Relaxed structures from a DFT study of these cases:
- an O vacancy with added H near the interface of amorphous SiO2 on amorphous InGaZnO4 (model 2)
- an O vacancy near the interface of amorphous SiO2 on amorphous InGaZnO4 (model 2)

They can include metastable forms and reference structures, such as a clean host or a free molecule. Learned potentials proposed many of the starting structures, and made any amorphous part.

A periodic cell (Ga20HIn20O149Si35Zn20, charge +3), relaxed in r2SCAN:
245
Lattice="11 0 0 0 11 0 0 0 26.7144" pbc="T T T"
O 3.504 9.158 0.134
In 0.086 9.194 0.152
Zn 9.082 1.265 0.306
O 7.033 1.699 0.281
In 8.725 6.285 0.346
Zn 10.675 3.694 0.67
O 6.725 6.929 0.732
O 6.914 9.57 0.728
Zn 6.005 0.282 1.044
O 9.77 10.64 1.047
Zn 2.682 7.633 1.234
Ga 2.61 10.631 1.153
O 9.751 7.899 1.33
Zn 2.349 2.669 1.748
O 3.996 6.325 1.671
O 4.319 0.1 1.802
O 9.481 2.538 1.784
O 1.484 9.275 1.833
O 0.998 4.176 2.018
O 1.689 0.949 2.188
O 9.123 5.354 2.153
In 8.436 9.377 2.334
Zn 10.612 0.816 2.51
In 5.738 6.716 2.628
Zn 10.736 6.698 2.55
O 3.606 3.441 2.896
In 8.002 3.418 2.919
O 1.556 6.935 2.927
In 2.901 5.34 3.219
O 6.6 2.014 3.414
O 7.508 7.697 3.425
Ga 4.626 10.312 3.486
O 8.971 10.939 3.57
O 6.806 5.109 3.657
Ga 1.701 8.674 3.681
O 3.596 8.806 3.693
O 6.451 10.223 3.678
In 0.17 3.706 3.887
Ga 8.501 6.064 3.935
Zn 4.794 2.454 4.027
O 0.182 1.718 4.232
Zn 1.956 0.901 4.344
O 4.493 6.322 4.412
O 3.924 0.669 4.514
Ga 7.362 0.707 4.544
O 9.24 4.172 4.491
O 10.091 6.832 4.461
O 0.964 10.092 4.634
O 1.616 4.741 5.084
Zn 6.942 8.72 5.145
Zn 10.102 0.154 5.199
Ga 5.737 5.19 5.38
O 1.838 7.831 5.54
Ga 3.76 7.773 5.48
O 4.567 3.705 5.575
O 8.686 1.457 5.676
O 5.097 9.059 5.938
O 6.719 6.78 6.077
O 8.389 9.625 6.066
O 6.252 0.97 6.237
O 2.354 1.869 6.235
Ga 2.792 3.683 6.173
In 0.26 6.415 6.209
O 7.057 4.261 6.411
In 4.37 0.094 6.541
In 9.105 3.329 6.527
Ga 1.123 9.541 6.488
O 0.024 0.032 6.942
O 4.058 6.68 7.007
O 9.561 5.392 7.099
O 2.751 9.898 7.246
Zn 6.221 2.716 7.305
Ga 7.759 5.848 7.333
Zn 7.953 0.463 7.352
Ga 0.927 1.543 7.432
O 10.9 8.359 7.431
O 10.976 3.114 7.461
Zn 5.63 7.786 7.497
Ga 9.071 8.879 7.583
O 2.836 4.162 7.928
O 8.086 2.326 8.168
O 1.112 6.13 8.2
Ga 3.029 6.022 8.373
O 8.198 7.456 8.36
O 4.463 0.65 8.584
O 8.414 10.167 8.779
Zn 3.396 2.538 8.879
Zn 0.224 4.477 8.852
O 5.435 3.082 9.012
O 5.451 8.795 9.033
O 1.731 1.45 9.078
O 7.229 5.264 9.059
Ga 0.697 7.847 9.245
In 3.562 9.747 9.187
O 2.618 7.765 9.524
O 4.23 5.795 9.798
Ga 8.751 6.182 9.821
Ga 8.642 2.719 9.867
Ga 5.696 4.666 9.924
O 0.551 9.605 10.014
O 10.005 1.511 10.143
Zn 9.858 10.573 10.05
O 9.521 4.4 10.18
O 10.35 7.097 10.226
In 7.047 8.935 10.319
In 5.305 1.349 10.453
Ga 0.739 1.962 10.514
O 1.058 3.815 10.772
O 3.712 2.64 10.853
O 7.382 2.15 11.121
Ga 3.735 7.078 11.135
O 3.508 10.611 11.068
O 7.9 7.109 11.187
O 6.115 10.621 11.316
O 8.75 9.73 11.524
Ga 2.748 3.907 11.652
O 5.921 4.732 11.754
In 1.59 10.098 11.756
Zn 10.573 4.654 11.935
O 5.335 7.869 11.854
O 0.93 1.087 12.097
O 3.003 5.671 12.219
In 9.662 7.934 12.267
O 2.731 8.253 12.262
In 7.653 0.385 12.455
Zn 6.912 3.373 12.694
In 4.423 9.642 12.746
O 10.786 6.287 12.847
In 6.689 6.403 12.781
Zn 1.479 7.028 13.138
O 0.32 9.034 13.298
O 2.55 3.404 13.416
O 6.182 1.802 13.485
O 8.067 4.73 13.546
O 10.339 3.466 13.612
O 9.03 0.733 13.846
O 8.152 7.568 13.841
O 2.459 10.448 13.812
In 0.923 2.076 13.889
O 5.63 10.428 14.199
In 3.455 5.041 14.253
O 5.249 6.204 14.416
Si 1.152 9.816 14.493
Si 9.162 4.082 14.575
Si 5.619 0.947 14.756
O 0.182 0.028 15.009
O 2.152 6.462 15.053
Si 9.542 10.968 15.14
O 4.155 1.477 15.226
O 8.927 9.502 15.326
O 8.295 2.997 15.415
Si 8.141 8.108 15.36
O 1.614 2.399 15.739
Si 5.282 7.178 15.745
O 4.002 8.17 15.743
O 9.817 4.997 15.779
O 6.585 8.091 15.837
O 1.424 8.874 15.773
O 6.606 1.111 16.048
Si 3.141 2.326 16.128
Si 2.476 7.695 16.063
O 3.831 3.909 16.152
O 9.211 0.766 16.501
Si 7.995 1.821 16.471
O 8.886 7.265 16.516
O 5.102 6.122 16.972
Si 9.272 5.816 17.058
Si 4.6 4.659 17.414
O 2.384 7.354 17.642
O 3.133 1.815 17.66
O 8.036 5.078 17.796
O 5.81 3.746 17.904
O 7.987 2.406 17.982
O 10.322 6.088 18.291
O 0.701 0.604 18.425
Si 7.329 3.784 18.449
O 3.563 4.783 18.628
Si 1.984 1.612 18.762
O 1.359 3.03 19.249
Si 2.425 7.824 19.177
O 2.872 9.351 19.398
O 9.84 9.53 19.412
Si 10.816 10.894 19.588
Si 10.834 6.387 19.759
O 0.935 7.533 19.794
O 2.832 0.943 19.983
O 7.379 3.858 20.07
Si 3.749 5.378 20.12
O 3.417 6.943 20.077
O 9.863 0.98 20.348
O 0.19 5.026 20.535
Si 2.49 10.464 20.518
Si 1.311 3.826 20.646
O 5.258 5.307 20.632
O 0.894 10.377 20.682
Si 9.272 8.927 20.81
O 9.639 7.163 20.861
O 2.716 4.536 21.035
O 7.687 8.92 21.147
Si 6.532 4.567 21.24
Si 9.367 0.554 21.833
O 0.973 2.759 21.797
O 7.746 0.484 21.928
O 7.499 5.732 21.871
O 9.801 9.937 21.992
O 3.108 10.229 21.967
O 5.992 3.513 22.33
Si 8.898 6.356 22.29
O 5.601 9.892 22.34
Si 7.179 9.998 22.315
O 4.615 1.246 22.866
Si 4.309 10.659 22.925
O 9.989 1.51 22.963
O 9.756 5.225 23.02
Si 0.396 2.289 23.211
O 8.962 7.594 23.264
Si 5.196 2.634 23.417
O 7.737 9.735 23.831
O 1.356 1.342 24.107
O 3.945 3.434 24.108
O 0.266 3.583 24.159
O 0.903 6.132 24.246
Si 10.704 5.061 24.339
Si 8.851 8.723 24.424
O 3.965 10.156 24.421
O 6.289 2.352 24.594
O 3.114 7.583 24.717
O 10.212 9.259 24.998
Si 2.039 6.533 25.342
Si 3.965 8.825 25.349
O 5.517 8.331 25.432
Si 3.513 3.687 25.649
O 8.069 7.899 25.647
Si 1.251 1.433 25.733
H 8.236 4.068 25.692
O 2.803 5.129 25.791
O 9.949 5.066 25.812
Si 6.372 2.902 26.106
O 7.424 4.185 26.215
O 10.84 2.029 26.276
O 2.457 2.531 26.251
O 1.558 10.963 26.324
O 4.89 3.444 26.538
Si 6.687 8.259 26.505
O 1.282 7.241 26.583

A periodic cell (Ga20HIn20O149Si35Zn20, charge +2, net moment 1 μB), relaxed in r2SCAN:
245
Lattice="11 0 0 0 11 0 0 0 26.7144" pbc="T T T"
O 3.508 9.099 0.117
In 0.049 9.202 0.141
Zn 8.971 1.208 0.238
O 6.892 1.475 0.186
In 8.923 6.284 0.346
O 7.049 4.038 0.462
H 6.607 4.918 0.459
Zn 10.643 3.581 0.571
O 6.786 6.683 0.672
O 6.839 9.335 0.732
Zn 5.903 0.013 0.902
O 9.691 10.615 1.02
Ga 2.566 10.604 1.121
Zn 2.644 7.59 1.221
O 9.783 7.918 1.357
O 9.409 2.494 1.696
O 4.016 6.325 1.661
O 4.264 0.073 1.767
Zn 2.287 2.655 1.756
O 1.472 9.243 1.812
O 0.94 4.128 1.926
O 1.623 0.925 2.12
O 9.162 5.383 2.198
In 8.423 9.38 2.347
Zn 10.535 0.859 2.474
Zn 10.731 6.712 2.626
In 5.726 6.789 2.655
In 7.936 3.498 2.762
O 3.553 3.422 2.899
O 1.568 6.924 2.934
In 2.92 5.338 3.236
O 6.602 2.083 3.421
O 7.502 7.718 3.43
Ga 4.61 10.331 3.468
O 8.966 10.961 3.566
O 6.771 5.149 3.656
Ga 1.701 8.683 3.672
O 3.593 8.816 3.693
O 6.439 10.256 3.652
In 0.12 3.751 3.83
Zn 4.796 2.475 4.006
Ga 8.483 6.058 3.966
O 0.175 1.752 4.197
Zn 1.93 0.918 4.301
O 4.471 6.34 4.432
O 3.893 0.692 4.478
Ga 7.361 0.761 4.503
O 9.181 4.164 4.466
O 10.06 6.858 4.514
O 0.962 10.107 4.622
O 1.592 4.743 5.081
Zn 6.923 8.754 5.141
Zn 10.115 0.188 5.177
Ga 5.736 5.197 5.37
O 1.825 7.85 5.542
Ga 3.747 7.795 5.491
O 4.555 3.718 5.564
O 8.677 1.445 5.684
O 5.083 9.086 5.94
O 6.711 6.794 6.094
O 8.366 9.633 6.082
O 6.227 0.994 6.222
O 2.363 1.859 6.25
Ga 2.776 3.682 6.154
In 0.266 6.406 6.212
O 7.043 4.278 6.428
In 4.33 0.141 6.517
In 9.09 3.33 6.492
Ga 1.115 9.547 6.477
O 0.016 0.037 6.936
O 4.039 6.721 7.033
O 9.559 5.381 7.146
O 2.739 9.916 7.246
Zn 7.929 0.456 7.324
Zn 6.208 2.721 7.3
Ga 7.749 5.851 7.346
Ga 0.922 1.545 7.433
O 10.953 3.101 7.465
Zn 5.628 7.811 7.489
O 10.902 8.37 7.452
Ga 9.074 8.884 7.579
O 2.833 4.165 7.913
O 8.077 2.33 8.159
O 1.11 6.141 8.221
Ga 3.021 6.013 8.374
O 8.204 7.467 8.377
O 4.454 0.665 8.58
Zn 0.155 4.505 8.808
O 8.413 10.176 8.783
Zn 3.384 2.552 8.877
O 5.43 3.093 9.017
O 5.452 8.798 9.044
O 1.718 1.46 9.088
O 7.214 5.287 9.081
In 3.567 9.758 9.173
Ga 0.696 7.86 9.252
O 2.617 7.788 9.55
Ga 8.635 2.738 9.846
O 4.195 5.782 9.821
Ga 8.747 6.201 9.826
Ga 5.681 4.675 9.932
O 0.551 9.617 10.034
Zn 9.872 10.595 10.028
O 9.991 1.532 10.171
O 9.515 4.418 10.184
O 10.356 7.106 10.249
In 7.073 8.961 10.29
In 5.295 1.357 10.444
Ga 0.729 1.994 10.517
O 1.056 3.837 10.794
O 3.705 2.658 10.859
O 7.379 2.178 11.114
Ga 3.717 7.102 11.135
O 3.52 10.629 11.064
O 7.904 7.136 11.195
O 6.131 10.636 11.315
O 8.771 9.752 11.522
Ga 2.751 3.936 11.655
O 5.905 4.751 11.768
In 1.602 10.125 11.76
Zn 10.588 4.691 11.926
O 5.325 7.874 11.856
O 0.931 1.11 12.099
O 2.984 5.704 12.236
In 9.671 7.954 12.265
O 2.733 8.284 12.288
In 7.69 0.421 12.415
Zn 6.908 3.392 12.687
In 4.446 9.661 12.727
In 6.685 6.428 12.774
O 10.788 6.308 12.876
Zn 1.474 7.07 13.165
O 0.329 9.051 13.323
O 2.566 3.434 13.428
O 6.209 1.803 13.478
O 10.341 3.482 13.61
O 8.062 4.747 13.554
O 8.154 7.586 13.845
O 2.462 10.49 13.817
O 9.024 0.745 13.856
In 0.937 2.104 13.883
O 5.622 10.431 14.212
In 3.45 5.088 14.257
O 5.251 6.243 14.426
Si 1.163 9.85 14.502
Si 9.166 4.098 14.57
Si 5.631 0.955 14.743
O 0.187 0.058 15.017
O 2.167 6.502 15.113
Si 9.549 10.982 15.143
O 4.169 1.508 15.196
O 8.951 9.51 15.341
O 8.303 3.017 15.423
Si 8.153 8.123 15.363
O 1.627 2.428 15.738
O 9.832 5.007 15.775
Si 5.294 7.213 15.753
O 4.023 8.215 15.771
O 1.446 8.924 15.796
O 6.602 8.117 15.855
O 6.607 1.127 16.046
Si 3.16 2.35 16.105
O 3.857 3.929 16.145
Si 2.498 7.75 16.105
O 9.212 0.777 16.506
Si 7.998 1.833 16.467
O 8.892 7.272 16.519
O 5.113 6.152 16.979
Si 9.305 5.83 17.057
Si 4.617 4.683 17.407
O 3.162 1.809 17.629
O 2.422 7.463 17.699
O 8.092 5.087 17.83
O 5.836 3.788 17.909
O 7.988 2.412 17.98
O 10.383 6.123 18.263
O 0.747 0.562 18.413
Si 7.354 3.796 18.455
O 3.563 4.795 18.61
Si 2.01 1.605 18.724
O 1.357 3.019 19.19
Si 2.466 7.852 19.258
O 9.924 9.483 19.405
O 2.926 9.358 19.58
Si 10.854 10.877 19.586
Si 10.864 6.38 19.751
O 0.974 7.519 19.85
O 2.869 0.982 19.958
O 7.405 3.846 20.077
Si 3.751 5.35 20.116
O 3.453 6.922 20.111
O 9.834 0.942 20.282
O 0.188 4.997 20.499
Si 1.304 3.791 20.602
O 5.256 5.247 20.626
Si 2.521 10.551 20.606
O 0.92 10.454 20.735
O 9.652 7.134 20.834
Si 9.295 8.894 20.786
O 2.704 4.501 21.007
O 7.7 8.883 21.077
Si 6.547 4.548 21.244
O 0.959 2.699 21.727
Si 9.332 0.535 21.772
O 7.484 5.749 21.85
O 7.716 0.439 21.867
O 9.788 9.926 21.961
O 3.122 10.499 22.08
O 5.574 9.863 22.231
Si 7.159 9.948 22.242
O 6.024 3.489 22.332
Si 8.903 6.328 22.27
O 9.926 1.526 22.881
O 9.731 5.17 22.983
Si 4.412 10.681 23.005
Si 0.364 2.241 23.144
O 4.933 1.201 23.193
O 9.002 7.581 23.221
Si 5.317 2.723 23.554
O 7.675 9.659 23.769
O 1.271 1.232 24.021
O 3.934 3.411 24.102
O 0.299 3.542 24.084
O 0.849 6.099 24.214
Si 10.676 4.993 24.307
Si 8.816 8.69 24.395
O 4.081 10.04 24.443
O 3.058 7.521 24.69
O 6.418 2.844 24.754
O 10.146 9.276 24.984
Si 1.977 6.481 25.325
Si 3.968 8.702 25.35
O 5.477 8.081 25.438
Si 3.376 3.595 25.618
O 8.064 7.811 25.594
Si 1.139 1.33 25.651
O 9.953 4.973 25.781
O 2.726 5.066 25.768
O 2.285 2.467 26.143
O 10.713 1.906 26.152
O 1.511 10.881 26.265
Si 6.218 2.855 26.36
Si 6.678 8.039 26.479
O 4.646 3.228 26.606
O 1.236 7.205 26.564

A periodic cell (Ga20HIn20O149Si35Zn20, charge +1), relaxed in r2SCAN:
245
Lattice="11 0 0 0 11 0 0 0 26.7144" pbc="T T T"
O 1.352 6.949 0.024
O 6.929 1.238 0.14
In 0.056 9.054 0.124
Zn 8.941 1.039 0.17
O 3.515 9.056 0.154
O 7.111 3.804 0.429
H 5.535 6.422 0.439
Zn 10.636 3.331 0.568
O 6.446 6.796 0.559
O 9.75 10.518 1
O 6.824 9.366 1.064
Ga 2.574 10.555 1.128
Zn 2.745 7.611 1.313
O 9.963 7.816 1.422
Zn 6.117 0.197 1.56
Zn -0.001 6.196 1.65
O 9.403 2.323 1.69
Zn 2.247 2.62 1.668
O 4.141 6.317 1.678
O 8.939 5.343 1.836
O 1.495 9.188 1.831
O 4.233 0.003 1.86
O 0.846 4.153 1.924
O 1.581 0.896 2.102
In 8.665 9.169 2.316
Zn 10.497 0.773 2.447
In 7.864 3.483 2.523
O 3.482 3.381 2.848
In 5.761 6.816 2.798
O 1.511 6.762 2.864
O 6.549 1.955 3.21
In 2.938 5.306 3.24
O 7.54 7.685 3.45
Ga 4.467 10.217 3.548
O 8.898 10.84 3.543
O 6.79 5.118 3.62
Ga 1.507 8.497 3.637
Ga 8.662 6.014 3.655
O 3.466 8.697 3.717
O 6.307 10.259 3.68
In 0.141 3.681 3.844
Zn 4.747 2.399 3.916
Zn 1.864 0.796 4.198
O 0.152 1.682 4.21
O 9.176 4.112 4.284
Ga 7.308 0.715 4.443
O 3.793 0.656 4.483
O 4.453 6.296 4.462
O 10.068 6.803 4.487
O 0.862 10.003 4.58
Zn 10.052 0.13 5.145
O 1.615 4.663 5.053
Zn 6.903 8.727 5.137
Ga 5.782 5.138 5.307
O 4.566 3.667 5.472
O 1.741 7.783 5.525
Ga 3.671 7.777 5.491
O 8.609 1.419 5.603
O 5.028 9.082 5.895
Ga 2.805 3.64 6.134
O 6.622 6.765 6.124
O 8.308 9.635 6.103
O 6.162 1 6.19
In 0.191 6.385 6.163
O 2.401 1.827 6.318
In 9.044 3.304 6.373
O 7.046 4.238 6.397
Ga 1.062 9.513 6.444
In 4.247 0.175 6.521
O 10.986 0.026 6.895
O 9.522 5.317 7.134
O 3.936 6.776 7.053
O 2.688 9.878 7.223
Zn 7.871 0.431 7.285
Zn 6.189 2.7 7.291
O 10.916 3.081 7.348
Ga 7.718 5.835 7.319
Ga 0.892 1.53 7.409
O 10.853 8.365 7.448
Zn 5.562 7.801 7.475
Ga 9.032 8.878 7.593
O 2.867 4.171 7.876
O 8.067 2.3 8.109
O 1.042 6.112 8.183
O 8.189 7.432 8.346
Ga 2.953 6.007 8.375
O 4.402 0.647 8.585
Zn 10.971 4.522 8.68
O 8.358 10.166 8.787
Zn 3.33 2.552 8.869
O 5.409 3.081 9.001
O 5.411 8.788 9.036
O 1.655 1.483 9.083
O 7.171 5.274 9.056
Ga 0.641 7.85 9.237
In 3.518 9.734 9.163
O 2.55 7.769 9.546
Ga 8.586 2.714 9.813
O 4.162 5.792 9.811
Ga 8.691 6.197 9.819
Ga 5.64 4.67 9.919
O 0.489 9.608 10.034
Zn 9.81 10.596 10.041
O 9.475 4.402 10.146
O 9.957 1.531 10.153
O 10.302 7.099 10.23
In 7.002 8.966 10.324
In 5.256 1.359 10.435
Ga 0.684 2.012 10.529
O 3.686 2.68 10.838
O 1.028 3.834 10.837
O 7.343 2.167 11.098
Ga 3.697 7.102 11.143
O 3.478 10.614 11.052
O 7.865 7.141 11.187
O 6.077 10.65 11.327
O 8.71 9.758 11.531
Ga 2.724 3.937 11.667
O 5.91 4.764 11.747
In 1.557 10.131 11.749
Zn 10.563 4.684 11.925
O 5.303 7.895 11.868
O 0.902 1.121 12.107
O 2.987 5.702 12.245
In 9.647 7.967 12.258
O 2.703 8.286 12.277
In 7.62 0.416 12.464
Zn 6.925 3.411 12.669
O 10.771 6.319 12.841
In 6.683 6.431 12.789
In 4.389 9.676 12.765
Zn 1.464 7.052 13.163
O 0.298 9.08 13.305
O 2.593 3.426 13.433
O 6.204 1.86 13.502
O 10.332 3.48 13.622
O 8.073 4.749 13.55
O 8.164 7.596 13.847
O 2.438 10.502 13.808
O 8.989 0.737 13.869
In 0.944 2.116 13.904
O 5.615 10.499 14.198
In 3.471 5.078 14.276
O 5.278 6.226 14.428
Si 1.134 9.864 14.496
Si 9.169 4.113 14.596
Si 5.626 1.015 14.772
O 0.17 0.08 15.021
O 2.161 6.504 15.058
Si 9.525 0 15.17
O 4.163 1.565 15.219
Si 8.165 8.121 15.379
O 8.969 9.509 15.362
O 8.304 3.051 15.471
O 4.018 8.232 15.641
O 1.645 2.501 15.744
Si 5.299 7.242 15.729
O 9.852 5.037 15.765
O 6.597 8.161 15.814
O 1.433 8.914 15.764
Si 2.508 7.752 16.05
O 6.597 1.18 16.078
Si 3.172 2.424 16.141
O 3.886 3.997 16.192
O 9.187 0.804 16.523
Si 7.987 1.881 16.534
O 8.856 7.247 16.533
O 5.106 6.228 16.982
Si 9.405 5.848 17.099
Si 4.677 4.748 17.458
O 2.52 7.431 17.621
O 3.18 1.915 17.661
O 5.952 3.9 17.885
O 8.264 5.082 17.959
O 7.99 2.438 18.057
O 10.576 6.174 18.17
O 0.735 0.774 18.41
Si 7.421 3.854 18.568
O 3.706 4.807 18.721
Si 2.024 1.75 18.77
O 1.432 3.181 19.236
Si 2.576 7.873 19.176
O 9.869 9.731 19.272
O 2.96 9.428 19.363
Si 10.848 0.025 19.559
Si 10.871 6.512 19.732
O 1.151 7.487 19.812
O 2.892 1.051 19.952
O 3.67 7.041 20.016
O 7.364 3.932 20.19
Si 3.822 5.453 20.209
O 9.896 1.089 20.354
O 0.127 5.1 20.512
O 9.712 7.384 20.483
Si 2.561 10.559 20.461
Si 1.28 3.96 20.645
Si 9.312 8.949 20.626
O 0.965 10.484 20.619
O 5.254 5.275 20.894
O 7.725 8.98 21.025
O 2.654 4.73 21.056
Si 6.46 4.382 21.46
O 1.012 2.795 21.743
Si 9.387 0.548 21.803
O 9.841 9.945 21.857
O 3.253 10.364 21.875
O 7.766 0.47 21.953
O 5.804 3.102 22.2
Si 7.271 9.933 22.286
O 5.688 9.741 22.42
O 7.267 5.248 22.567
O 10.033 1.506 22.93
Si 4.38 10.482 22.991
Si 0.493 2.189 23.136
O 4.832 0.975 23.388
O 9.688 4.91 23.461
O 8.73 7.287 23.493
Si 5.262 2.5 23.578
Si 8.31 5.739 23.697
O 7.906 9.668 23.773
O 1.365 1.094 23.983
O 3.917 3.252 24.154
O 0.588 3.407 24.189
O 1.043 5.937 24.34
O 3.742 9.797 24.3
Si 10.898 4.806 24.516
Si 8.883 8.582 24.469
O 6.422 2.703 24.72
O 10.343 9.014 24.902
O 3.3 7.237 24.957
O 5.597 8.45 25.438
Si 3.978 8.655 25.39
Si 2.131 6.251 25.498
Si 1.146 1.16 25.604
Si 3.428 3.359 25.688
O 8.144 8.116 25.885
O 2.839 4.835 25.976
O 10.7 1.706 26.09
O 10.342 4.806 26.055
O 2.276 2.283 26.213
Si 6.289 2.658 26.345
O 1.518 10.735 26.267
In 8.237 5.469 26.392
O 4.69 2.914 26.637
Si 6.711 8.329 26.565

A periodic cell (Ga20HIn20O149Si35Zn20, charge +1), relaxed in r2SCAN:
245
Lattice="11 0 0 0 11 0 0 0 26.7144" pbc="T T T"
O 1.352 6.956 0
In 0.05 8.988 0.028
O 3.446 9.035 0.145
Zn 8.926 0.951 0.176
O 6.93 1.348 0.175
O 6.863 3.929 0.442
H 6.278 4.706 0.458
Zn 10.563 3.301 0.571
O 6.714 6.89 0.683
O 9.76 10.417 0.997
O 9.811 7.585 1.11
O 6.81 9.481 1.058
Ga 2.52 10.508 1.122
Zn 2.758 7.573 1.319
Zn 6.089 0.26 1.591
Zn 0.089 6.13 1.635
O 9.342 2.26 1.679
Zn 2.215 2.587 1.674
O 4.065 6.221 1.701
O 1.409 9.13 1.814
O 4.197 10.979 1.85
O 0.815 4.097 1.925
O 8.99 5.236 1.942
O 1.548 0.853 2.094
In 8.621 9.101 2.253
Zn 10.482 0.711 2.455
In 5.811 6.712 2.616
In 7.92 3.427 2.659
O 3.436 3.327 2.886
O 1.49 6.728 2.885
O 6.537 1.899 3.204
In 2.966 5.286 3.281
O 7.56 7.645 3.438
Ga 4.45 10.19 3.533
O 8.895 10.768 3.525
O 6.807 5.072 3.62
Ga 1.492 8.472 3.644
Ga 8.678 6.002 3.697
O 3.43 8.686 3.702
O 6.285 10.216 3.712
Zn 4.731 2.369 3.941
In 0.176 3.66 3.875
Zn 1.857 0.774 4.204
O 0.14 1.655 4.201
O 9.213 4.089 4.356
O 4.51 6.311 4.427
O 3.784 0.624 4.488
Ga 7.298 0.65 4.458
O 10.077 6.821 4.508
O 0.85 9.98 4.585
Zn 10.04 0.088 5.144
O 1.629 4.658 5.077
Zn 6.901 8.676 5.116
Ga 5.791 5.152 5.302
O 4.571 3.673 5.469
Ga 3.688 7.748 5.467
O 1.753 7.767 5.535
O 8.603 1.394 5.587
O 5.016 9.059 5.903
O 6.646 6.76 6.13
O 8.288 9.619 6.109
O 6.156 0.99 6.195
Ga 2.819 3.627 6.154
In 0.198 6.379 6.184
O 2.401 1.817 6.32
In 9.051 3.273 6.407
O 7.05 4.23 6.398
In 4.252 0.141 6.524
Ga 1.066 9.499 6.452
O 10.986 0.014 6.895
O 3.952 6.734 7.035
O 9.535 5.302 7.151
O 2.678 9.882 7.247
Zn 7.862 0.41 7.289
Zn 6.187 2.696 7.292
Ga 7.73 5.82 7.329
Ga 0.901 1.508 7.422
O 10.924 3.061 7.371
Zn 5.558 7.791 7.475
O 10.855 8.354 7.457
Ga 9.029 8.865 7.595
O 2.873 4.155 7.895
O 8.068 2.277 8.118
O 1.057 6.103 8.196
Ga 2.969 5.997 8.379
O 8.197 7.418 8.358
O 4.412 0.639 8.59
Zn 10.99 4.51 8.698
O 8.363 10.153 8.793
Zn 3.338 2.535 8.884
O 5.419 3.074 9.008
O 5.416 8.778 9.039
O 1.663 1.467 9.098
O 7.188 5.255 9.066
Ga 0.652 7.842 9.248
In 3.525 9.731 9.178
O 2.563 7.763 9.55
Ga 8.596 2.703 9.822
O 4.179 5.791 9.815
Ga 8.704 6.186 9.829
Ga 5.651 4.663 9.93
O 0.497 9.599 10.049
Zn 9.816 10.585 10.046
O 9.967 1.52 10.16
O 9.487 4.39 10.159
O 10.315 7.088 10.24
In 7.005 8.956 10.334
In 5.27 1.353 10.441
Ga 0.692 2.006 10.543
O 1.04 3.829 10.847
O 3.701 2.677 10.851
O 7.352 2.159 11.106
O 3.486 10.614 11.065
Ga 3.71 7.1 11.15
O 7.878 7.132 11.196
O 6.085 10.645 11.336
O 8.716 9.752 11.54
Ga 2.737 3.934 11.679
O 5.926 4.762 11.757
In 1.565 10.133 11.762
Zn 10.574 4.676 11.943
O 5.317 7.896 11.876
O 0.912 1.123 12.126
O 3.002 5.701 12.254
In 9.66 7.963 12.267
O 2.715 8.286 12.285
In 7.627 0.408 12.479
Zn 6.944 3.41 12.677
In 6.699 6.429 12.801
In 4.399 9.677 12.78
O 10.786 6.316 12.85
Zn 1.478 7.051 13.174
O 0.305 9.084 13.316
O 2.608 3.429 13.446
O 6.226 1.864 13.518
O 10.347 3.474 13.643
O 8.09 4.745 13.564
O 2.445 10.505 13.822
O 8.986 0.734 13.894
In 0.967 2.116 13.929
O 8.179 7.601 13.859
O 5.629 10.509 14.208
In 3.487 5.082 14.289
O 5.292 6.234 14.437
Si 1.139 9.867 14.509
Si 9.184 4.113 14.615
Si 5.646 1.023 14.789
O 0.177 0.087 15.036
O 2.174 6.507 15.07
Si 9.531 0.005 15.194
O 4.184 1.577 15.233
Si 8.175 8.126 15.391
O 8.989 9.508 15.39
O 8.32 3.062 15.505
O 4.026 8.243 15.637
Si 5.31 7.257 15.734
O 1.676 2.514 15.766
O 9.871 5.046 15.774
O 6.603 8.183 15.811
O 1.438 8.915 15.775
O 6.611 1.189 16.099
Si 2.52 7.759 16.058
Si 3.205 2.441 16.163
O 3.92 4.013 16.212
O 9.197 0.812 16.549
O 8.842 7.238 16.549
Si 7.997 1.893 16.569
O 5.125 6.251 16.993
Si 9.428 5.853 17.111
Si 4.705 4.772 17.48
O 2.547 7.449 17.631
O 3.225 1.944 17.686
O 5.986 3.94 17.917
O 8.32 5.077 18.004
O 7.992 2.446 18.095
O 10.617 6.203 18.155
O 0.775 0.803 18.378
Si 7.447 3.872 18.616
O 3.737 4.833 18.746
Si 2.053 1.776 18.779
O 1.456 3.205 19.244
Si 2.596 7.898 19.185
O 9.877 9.765 19.201
O 2.982 9.453 19.372
Si 10.86 0.053 19.503
Si 10.89 6.545 19.721
O 1.167 7.52 19.816
O 2.898 1.069 19.974
O 3.683 7.068 20.033
O 7.381 3.976 20.241
Si 3.846 5.482 20.233
O 9.91 1.135 20.277
O 9.715 7.423 20.438
O 0.144 5.135 20.508
Si 2.55 10.575 20.468
Si 1.295 3.99 20.65
Si 9.302 8.988 20.551
O 0.952 10.499 20.58
O 5.275 5.328 20.932
O 7.707 9.021 20.919
O 2.671 4.753 21.07
Si 6.468 4.425 21.515
Si 9.354 0.598 21.709
O 1.008 2.828 21.748
O 7.728 0.526 21.8
O 9.809 9.996 21.779
O 3.189 10.367 21.907
O 5.765 3.127 22.19
Si 7.239 9.992 22.162
O 5.659 9.775 22.313
O 7.236 5.246 22.685
O 9.977 1.546 22.859
Si 4.368 10.474 22.973
Si 0.441 2.202 23.113
O 4.818 0.971 23.368
Si 5.202 2.507 23.546
O 9.651 4.977 23.525
O 8.653 7.37 23.453
O 7.885 9.783 23.652
Si 8.287 5.825 23.792
O 1.283 1.084 23.962
O 3.839 3.223 24.123
O 0.52 3.399 24.19
O 1.033 5.939 24.312
O 3.794 9.779 24.304
Si 8.835 8.699 24.381
Si 10.884 4.819 24.536
O 6.351 2.726 24.706
O 10.322 9.073 24.807
O 3.281 7.234 24.922
Si 3.975 8.628 25.401
Si 2.123 6.249 25.468
O 5.571 8.399 25.513
Si 1.073 1.13 25.584
Si 3.33 3.334 25.65
O 8.106 8.356 25.819
O 2.792 4.819 25.951
O 10.626 1.665 26.083
O 10.423 4.825 26.106
O 2.187 2.268 26.191
O 1.47 10.712 26.247
Si 6.177 2.653 26.309
O 4.588 2.87 26.61
In 8.581 6.022 26.597
Si 6.707 8.339 26.628
